Relaxed surfaces of Ba3TiO5 (P4/ncc)

Miller indices refer to the conventional cell with roughly a = 7.5 Å, c = 11.6 Å. A slab's termination, or an adsorbate's site, needn't be the most stable one. Unless it was free, the lattice is the bulk crystal's, which may come from another functional.

A (101) slab (24 Ba, 40 O and 8 Ti atoms), relaxed in r2SCAN+U:
72
Lattice="7.3587 0 0 0 14.0155 0 0 0 28.3713" pbc="T T F"
O 5.51 5.004 8.585
O 0.244 8.101 8.555
O 3.846 13.86 8.583
Ba 0.294 4.073 8.917
Ba 4.175 11.151 9.14
O 6.332 1.735 9.25
O 3.049 8.778 9.338
Ba 5.298 7.212 9.417
Ti 5.344 0.221 9.528
O 2.268 5.799 9.548
Ti 1.687 7.545 9.483
O 6.409 12.726 9.516
Ba 1.503 0.234 9.643
Ba 3.979 3.511 9.661
Ba 0.315 10.419 9.982
O 1.794 2.425 10.696
O 2.489 11.892 10.899
O 5.509 10.136 11.118
O 4.794 0.46 11.247
O 1.108 7.918 11.178
O 6.873 4.905 11.444
Ba 6.839 2.176 12.135
O 4.684 6.88 12.144
Ba 3.233 9.092 12.226
O 4.341 3.931 12.428
Ba 1.89 5.442 12.431
O 0.683 13.719 12.396
Ti 5.526 5.315 12.58
Ti 1.807 12.3 12.555
Ba 5.566 12.379 12.673
Ba 3.226 1.603 12.979
O 0.905 10.79 13.002
Ba 6.915 8.475 13.131
O 3.012 12.788 13.815
O 1.188 3.097 14.113
O 1.819 7.547 14.091
O 5.54 1.166 14.28
O 6.171 5.616 14.258
O 4.347 9.941 14.556
Ba 0.444 0.238 15.241
Ba 4.132 7.11 15.392
O 6.453 11.939 15.369
Ba 1.792 10.35 15.698
Ti 1.833 3.397 15.791
Ti 5.551 10.428 15.816
Ba 5.469 3.271 15.94
O 3.018 4.782 15.943
O 6.676 9.009 15.975
Ba 4.126 13.637 16.146
O 2.675 1.832 16.227
Ba 0.52 6.537 16.236
O 0.485 3.808 16.927
O 2.565 8.253 17.125
O 6.25 0.795 17.193
O 1.85 12.593 17.253
O 4.869 10.836 17.473
O 5.565 6.288 17.675
Ba 7.044 12.309 18.389
Ba 3.38 5.202 18.711
Ba 5.855 8.479 18.728
O 5.091 2.914 18.823
Ti 2.015 8.492 18.843
Ti 5.671 1.168 18.888
O 0.95 10.003 18.855
Ba 2.06 1.501 18.954
O 4.309 13.95 19.033
O 1.026 6.978 19.122
Ba 3.183 11.578 19.231
Ba 7.064 4.64 19.455
O 7.115 0.612 19.816
O 1.848 3.708 19.786
O 3.513 8.868 19.789

A (111) slab (36 Ba, 60 O and 12 Ti atoms), relaxed in r2SCAN+U:
108
Lattice="10.4068 0 0 5.2034 13.0138 0 0 0 31.8089" pbc="T T F"
O 7.928 12.789 8.373
O 6.321 10.094 8.798
O 9.213 9.896 8.931
Ba 10.179 4.488 8.955
Ti 7.828 11.063 8.969
Ba 7.484 7.688 9.193
O 1.96 3.298 9.504
O 10.692 6.547 9.898
Ba 4.527 0.697 10.036
Ba 0.879 0.766 9.979
O 7.861 4.954 10.247
O 5.228 7.526 10.31
Ba 2.775 6.886 10.369
O 9.158 2.3 10.524
O 7.744 11.49 10.768
O 6.302 2.293 11.109
Ti 7.789 3.344 11.115
Ti 2.46 3.484 11.22
Ba 10.232 9.833 11.234
Ba 5.432 9.906 11.225
O 3.719 4.74 11.626
Ba 13.053 12.972 11.718
O 2.862 1.759 11.768
O 7.944 8.352 11.776
O 10.534 12.304 12.035
O 11.429 4.096 12.117
Ba 5.911 6.045 12.26
Ba 9.732 6.093 12.293
O 13.281 10.293 12.285
O 5.228 12.874 12.344
O 11.774 7.749 12.723
O 8.046 3.821 12.871
Ba 7.801 12.415 13.042
O 4.147 7.788 13.394
Ti 13.079 8.832 13.373
Ti 7.815 8.824 13.533
Ba 10.324 2.278 13.569
Ba 5.213 2.422 13.575
O 6.494 10.031 13.84
Ba 2.582 5.41 14.091
O 9.323 9.703 14.052
O 7.667 0.785 14.153
O 7.565 7.266 14.418
O 5.218 4.745 14.663
Ba 14.915 11.512 14.727
Ba 11.087 11.576 14.706
O 10.399 5.441 14.948
O 2.378 2.881 15.007
O 12.758 9.434 15.076
O 4.036 0.41 15.296
Ba 7.828 4.824 15.336
O 1.182 0.203 15.615
Ti 2.589 1.328 15.902
Ti 7.817 1.283 15.907
Ba 5.206 7.781 15.896
Ba 10.404 7.844 15.913
O 9.224 2.408 16.194
O 6.37 2.201 16.513
Ba 7.782 10.801 16.473
O 2.852 6.191 16.733
O 13.233 12.744 16.801
O 5.211 10.184 16.861
Ba 4.523 4.049 17.102
Ba 11.102 4.113 17.082
O 10.392 10.88 17.146
O 8.045 8.359 17.39
O 2.74 1.826 17.656
Ba 13.028 10.215 17.718
O 6.287 5.922 17.757
O 9.116 5.594 17.969
Ba 5.194 0.189 18.234
Ba 10.489 0.333 18.24
Ti 7.795 6.801 18.276
Ti 12.938 6.793 18.436
O 11.463 7.837 18.415
Ba 7.809 3.21 18.767
O 7.565 11.804 18.937
O 3.836 7.876 19.086
O 10.382 2.751 19.465
O 2.33 5.332 19.524
Ba 5.878 9.532 19.516
Ba 9.699 9.58 19.549
O 14.588 11.529 19.692
O 5.076 3.321 19.774
O 7.544 0.852 20.041
O 7.666 7.273 20.033
Ba 2.557 2.653 20.091
O 11.891 10.885 20.183
Ba 10.179 5.719 20.583
Ba 5.378 5.792 20.575
Ti 13.15 12.141 20.589
O 4.104 0.318 20.7
Ti 7.821 12.281 20.694
O 7.867 4.135 21.041
O 1.249 0.311 21.285
Ba 12.835 8.74 21.44
O 10.382 8.099 21.499
O 7.749 10.671 21.562
Ba 9.528 1.845 21.83
Ba 5.88 1.914 21.773
O 4.918 9.078 21.911
O 13.65 12.327 22.305
Ba 8.126 7.937 22.616
Ti 7.783 4.562 22.84
O 6.397 5.729 22.878
Ba 5.431 11.137 22.854
O 9.289 5.531 23.011
O 7.682 2.836 23.436
